Relaxed structures: Pm-3m CsCl(110) on Fd-3m Si(100)

6 cells of CsCl(110) on 10 of Si(100), with [001] along [01-2]; the film is strained by +4.9% and −1.1% in the plane and −1.3% along its normal. The learned potential PET-MAD placed the film on the substrate, for up to three pairs of terminations. DFT then relaxed up to 6 Å on each side of the interface, with the rest of the substrate held and the rest of the film rigid, and the same atoms of each slab alone.

The interface (42 Cl, 42 Cs, 20 H and 170 Si atoms), relaxed in r2SCAN+rVV10:
274
Lattice="3.8403 11.5209 0 -11.5209 3.8403 0 0 0 57.6" pbc="T T F"
H -1.918 1.66 7.153
H -9.598 5.5 7.153
H -5.758 5.5 7.153
H -1.918 5.5 7.153
H -9.598 9.34 7.153
H -5.758 9.34 7.153
H -1.917 9.34 7.153
H 1.923 9.34 7.153
H -5.758 13.18 7.153
H -1.918 13.18 7.153
H -9.606 3.691 8.303
H -5.766 3.691 8.303
H -1.926 3.691 8.303
H -9.606 7.531 8.303
H -5.766 7.531 8.303
H -1.926 7.531 8.303
H 1.915 7.531 8.303
H -5.766 11.371 8.303
H -1.926 11.371 8.303
H 1.915 11.371 8.303
Si -5.761 2.223 8.527
Si -1.92 2.223 8.527
Si -9.601 6.063 8.527
Si -5.761 6.063 8.527
Si -1.92 6.063 8.527
Si 1.92 6.063 8.527
Si -5.761 9.904 8.527
Si -1.92 9.904 8.527
Si 1.92 9.904 8.527
Si -5.761 13.744 8.527
Si -3.842 1.896 9.818
Si -0.001 1.895 9.818
Si -7.682 5.736 9.818
Si -3.842 5.736 9.818
Si -0.001 5.736 9.818
Si -7.682 9.576 9.818
Si -3.842 9.576 9.818
Si -0.001 9.576 9.818
Si -7.682 13.416 9.818
Si -3.842 13.416 9.818
Si -7.68 3.818 11.174
Si -3.84 3.818 11.174
Si 0 3.818 11.174
Si -7.68 7.658 11.174
Si -3.84 7.658 11.174
Si 0 7.658 11.174
Si -7.68 11.499 11.174
Si -3.84 11.498 11.174
Si 0 11.498 11.174
Si -7.68 15.339 11.174
Si -9.601 3.842 12.53
Si -5.761 3.842 12.53
Si -1.921 3.842 12.53
Si -9.601 7.683 12.53
Si -5.761 7.683 12.53
Si -1.921 7.683 12.53
Si 1.92 7.683 12.53
Si -5.761 11.523 12.53
Si -1.921 11.523 12.53
Si 1.92 11.523 12.53
Si -5.76 1.92 13.885
Si -1.92 1.92 13.885
Si -9.601 5.76 13.885
Si -5.76 5.76 13.885
Si -1.92 5.76 13.885
Si 1.92 5.76 13.885
Si -5.76 9.601 13.885
Si -1.92 9.601 13.885
Si 1.92 9.601 13.885
Si -5.76 13.441 13.885
Si -3.84 1.92 15.243
Si 0 1.92 15.243
Si -7.681 5.76 15.243
Si -3.84 5.76 15.243
Si 0 5.76 15.243
Si -7.681 9.601 15.243
Si -3.84 9.601 15.243
Si 0 9.601 15.243
Si -7.681 13.441 15.243
Si -3.84 13.441 15.243
Si 0 0 16.601
Si -7.681 3.84 16.601
Si -3.84 3.84 16.601
Si 0 3.84 16.601
Si -7.681 7.681 16.601
Si -3.84 7.681 16.601
Si 0 7.681 16.601
Si -7.681 11.521 16.601
Si -3.84 11.521 16.601
Si 0 11.521 16.601
Si -9.601 3.84 17.958
Si -5.76 3.84 17.958
Si -1.92 3.84 17.958
Si -9.601 7.681 17.958
Si -5.76 7.681 17.958
Si -1.92 7.681 17.958
Si 1.92 7.681 17.958
Si -5.76 11.521 17.958
Si -1.92 11.521 17.958
Si 1.92 11.521 17.958
Si -5.76 1.92 19.316
Si -1.92 1.92 19.316
Si -9.601 5.76 19.316
Si -5.76 5.76 19.316
Si -1.92 5.76 19.316
Si 1.92 5.76 19.316
Si -5.76 9.601 19.316
Si -1.92 9.601 19.316
Si 1.92 9.601 19.316
Si -5.76 13.441 19.316
Si -3.84 1.92 20.674
Si 0 1.92 20.674
Si -7.681 5.76 20.674
Si -3.84 5.76 20.674
Si 0 5.76 20.674
Si -7.681 9.601 20.674
Si -3.84 9.601 20.674
Si 0 9.601 20.674
Si -7.681 13.441 20.674
Si -3.84 13.441 20.674
Si 0 0 22.032
Si -7.681 3.84 22.032
Si -3.84 3.84 22.032
Si 0 3.84 22.032
Si -7.681 7.681 22.032
Si -3.84 7.681 22.032
Si 0 7.681 22.032
Si -7.681 11.521 22.032
Si -3.84 11.521 22.032
Si 0 11.521 22.032
Si -9.601 3.84 23.389
Si -5.76 3.84 23.389
Si -1.92 3.84 23.389
Si -9.601 7.681 23.389
Si -5.76 7.681 23.389
Si -1.92 7.681 23.389
Si 1.92 7.681 23.389
Si -5.76 11.521 23.389
Si -1.92 11.521 23.389
Si 1.92 11.521 23.389
Si -5.76 1.92 24.747
Si -1.92 1.92 24.747
Si -9.601 5.76 24.747
Si -5.76 5.76 24.747
Si -1.92 5.76 24.747
Si 1.92 5.76 24.747
Si -5.76 9.601 24.747
Si -1.92 9.601 24.747
Si 1.92 9.601 24.747
Si -5.76 13.441 24.747
Si -3.825 1.85 26.081
Si 0.001 1.979 26.113
Si -7.688 5.691 26.107
Si -3.852 5.821 26.081
Si -7.685 9.544 26.105
Si 0.002 9.529 26.103
Si -3.84 9.678 26.081
Si -3.842 13.447 26.149
Si -7.686 13.494 26.103
Si 0.003 5.755 26.161
Si -3.836 3.835 27.325
Si -3.895 7.785 27.422
Si -7.677 11.52 27.366
Si 0.023 0.085 27.469
Si -7.692 7.582 27.459
Si 0.075 11.419 27.463
Si -3.911 11.54 27.529
Si -7.713 3.818 27.559
Si 0.033 3.857 27.57
Si 0.042 7.671 27.569
Si -1.99 3.786 28.795
Si -5.691 3.923 28.807
Si -5.786 7.69 28.819
Si -1.985 7.848 28.818
Si -1.93 11.463 28.818
Si -9.658 3.848 28.933
Si -9.546 7.581 28.94
Si 2.042 7.694 28.897
Si -5.884 11.514 28.85
Si 1.97 11.541 28.883
Si -4.775 1.918 29.541
Si -2.879 5.816 29.521
Si -8.745 9.561 29.972
Si 2.864 9.63 30.015
Si -1.164 9.662 30.045
Si -2.518 1.929 30.145
Si -5.112 5.793 30.098
Si -6.356 9.557 30.109
Si -6.284 13.412 30.214
Si -9.016 5.705 30.286
Cl -10.486 5.767 32.1
Cl -9.524 9.627 32.102
Cl 2.334 9.666 32.176
Cs -7.756 3.182 32.596
Cs -1.595 4.742 32.78
Cs -6.899 7.034 32.99
Cs -5.642 10.923 33.207
Cs -0.572 8.665 33.378
Cs 0.794 12.503 33.442
Cl -4.718 3.912 33.536
Cl -3.699 7.812 33.494
Cl -2.408 11.65 33.459
Cl -1.855 2.903 36.048
Cs -11.278 3.936 36.025
Cl -7.918 4.96 35.982
Cs -10.036 7.746 36.043
Cs -4.269 5.867 36.122
Cl -0.649 6.66 36.08
Cl -6.691 8.857 36.057
Cs -8.81 11.614 36.124
Cl -5.403 12.676 36.135
Cs -5.752 2.095 36.151
Cs -3.139 9.742 36.169
Cl 0.583 10.527 36.156
Cs -2.716 1.058 38.94
Cs -8.477 2.978 38.94
Cl -4.957 3.938 38.94
Cs -1.436 4.898 38.94
Cl -10.717 5.858 38.94
Cs -7.197 6.818 38.94
Cl -3.677 7.778 38.94
Cs -0.156 8.738 38.94
Cl -9.437 9.698 38.94
Cs -5.917 10.658 38.94
Cl -2.397 11.619 38.94
Cl -8.157 13.539 38.94
Cs -5.597 2.018 41.797
Cl -2.077 2.978 41.797
Cs -11.357 3.938 41.797
Cl -7.837 4.898 41.797
Cs -4.317 5.858 41.797
Cl -0.796 6.818 41.797
Cs -10.077 7.778 41.797
Cl -6.557 8.738 41.797
Cs -3.037 9.698 41.797
Cl 0.484 10.659 41.797
Cs -8.797 11.619 41.797
Cl -5.277 12.579 41.797
Cs -2.716 1.058 44.653
Cs -8.477 2.978 44.653
Cl -4.957 3.938 44.653
Cs -1.436 4.898 44.653
Cl -10.717 5.858 44.653
Cs -7.197 6.818 44.653
Cl -3.677 7.778 44.653
Cs -0.156 8.738 44.653
Cl -9.437 9.698 44.653
Cs -5.917 10.658 44.653
Cl -2.397 11.619 44.653
Cl -8.157 13.539 44.653
Cs -5.589 2.022 47.525
Cl -2.08 2.976 47.548
Cs -11.349 3.942 47.525
Cl -7.84 4.896 47.548
Cs -4.309 5.862 47.525
Cl -0.8 6.816 47.548
Cs -10.069 7.783 47.525
Cl -6.56 8.736 47.548
Cs -3.029 9.703 47.525
Cl 0.48 10.656 47.548
Cs -8.789 11.623 47.525
Cl -5.28 12.577 47.548
Cl -4.965 3.94 50.347
Cl -10.726 5.86 50.347
Cl -3.685 7.78 50.347
Cl -9.446 9.7 50.347
Cl -2.405 11.621 50.347
Cl -8.166 13.541 50.347
Cs -2.72 1.06 50.369
Cs -8.481 2.98 50.369
Cs -1.44 4.9 50.369
Cs -7.201 6.82 50.369
Cs -0.16 8.74 50.369
Cs -5.921 10.66 50.369

The strained slab of Pm-3m CsCl(110) alone (42 Cl and 42 Cs atoms), relaxed in r2SCAN+rVV10:
84
Lattice="3.8403 11.5209 0 -11.5209 3.8403 0 0 0 30.24" pbc="T T F"
Cs -2.743 1.066 6.546
Cs -7.215 6.823 6.547
Cs -0.187 8.747 6.546
Cs -5.957 10.667 6.546
Cs -8.505 2.982 6.55
Cl -4.992 3.942 6.557
Cs -1.455 4.901 6.551
Cl -10.753 5.863 6.563
Cl -3.715 7.783 6.566
Cl -9.471 9.705 6.566
Cl -2.43 11.622 6.559
Cl -8.194 13.547 6.563
Cs -5.612 2.019 9.382
Cl -2.097 2.977 9.366
Cs -11.378 3.939 9.38
Cl -7.851 4.899 9.372
Cs -4.336 5.857 9.378
Cl -0.822 6.821 9.374
Cs -10.091 7.781 9.38
Cl -6.582 8.743 9.368
Cs -3.069 9.705 9.385
Cl 0.457 10.661 9.367
Cs -8.829 11.623 9.385
Cl -5.301 12.586 9.364
Cs -2.733 1.06 12.266
Cs -8.493 2.98 12.266
Cl -4.973 3.94 12.266
Cs -1.453 4.9 12.266
Cl -10.733 5.86 12.266
Cs -7.213 6.82 12.266
Cl -3.693 7.78 12.266
Cs -0.173 8.74 12.266
Cl -9.453 9.7 12.266
Cs -5.933 10.66 12.266
Cl -2.413 11.62 12.266
Cl -8.173 13.54 12.266
Cs -5.613 2.02 15.122
Cl -2.093 2.98 15.122
Cs -11.373 3.94 15.122
Cl -7.853 4.9 15.122
Cs -4.333 5.86 15.122
Cl -0.813 6.82 15.122
Cs -10.093 7.78 15.122
Cl -6.573 8.74 15.122
Cs -3.053 9.7 15.122
Cl 0.467 10.66 15.122
Cs -8.813 11.62 15.122
Cl -5.293 12.58 15.122
Cs -2.733 1.06 17.979
Cs -8.493 2.98 17.979
Cl -4.973 3.94 17.979
Cs -1.453 4.9 17.979
Cl -10.733 5.86 17.979
Cs -7.213 6.82 17.979
Cl -3.693 7.78 17.979
Cs -0.173 8.74 17.979
Cl -9.453 9.7 17.979
Cs -5.933 10.66 17.979
Cl -2.413 11.62 17.979
Cl -8.173 13.54 17.979
Cs -5.605 2.024 20.85
Cl -2.096 2.978 20.874
Cs -11.366 3.944 20.85
Cl -7.857 4.898 20.874
Cs -4.325 5.864 20.85
Cl -0.816 6.818 20.874
Cs -10.085 7.784 20.85
Cl -6.577 8.738 20.874
Cs -3.045 9.704 20.85
Cl 0.464 10.658 20.874
Cs -8.805 11.625 20.85
Cl -5.296 12.578 20.874
Cs -2.736 1.062 23.695
Cs -8.497 2.982 23.695
Cl -4.982 3.942 23.673
Cs -1.456 4.902 23.695
Cl -10.742 5.862 23.673
Cs -7.217 6.822 23.695
Cl -3.702 7.782 23.673
Cs -0.176 8.742 23.695
Cl -9.462 9.702 23.673
Cs -5.937 10.662 23.695
Cl -2.421 11.622 23.673
Cl -8.182 13.543 23.673
